Relaxed structures from a DFT study of a free-standing 1.15 nm thick (111) film of Nb (Im-3m); 12 atomic layers

They can include metastable forms, forms that only their symmetry keeps from distorting, and reference structures, such as a clean host or a free molecule. Many lattices were held, and may come from another functional.

A film (12 Nb atoms), relaxed in PBEsol:
12
Lattice="4.695 0 0 2.3475 4.066 0 0 0 25.5" pbc="T T F"
Nb 4.695 2.711 7.938
Nb 2.347 1.355 8.609
Nb 0 0 9.398
Nb 4.695 2.711 10.481
Nb 2.347 1.355 11.355
Nb 0 0 12.272
Nb 4.695 2.711 13.228
Nb 2.347 1.355 14.145
Nb 0 0 15.019
Nb 4.695 2.711 16.102
Nb 2.347 1.355 16.891
Nb 0 0 17.562

A film (12 Nb atoms), relaxed in r2SCAN:
12
Lattice="4.695 0 0 2.3475 4.066 0 0 0 25.5" pbc="T T F"
Nb 4.695 2.711 7.842
Nb 2.347 1.355 8.507
Nb 0 0 9.33
Nb 4.695 2.711 10.435
Nb 2.347 1.355 11.321
Nb 0 0 12.273
Nb 4.695 2.711 13.227
Nb 2.347 1.355 14.179
Nb 0 0 15.065
Nb 4.695 2.711 16.17
Nb 2.347 1.355 16.993
Nb 0 0 17.658
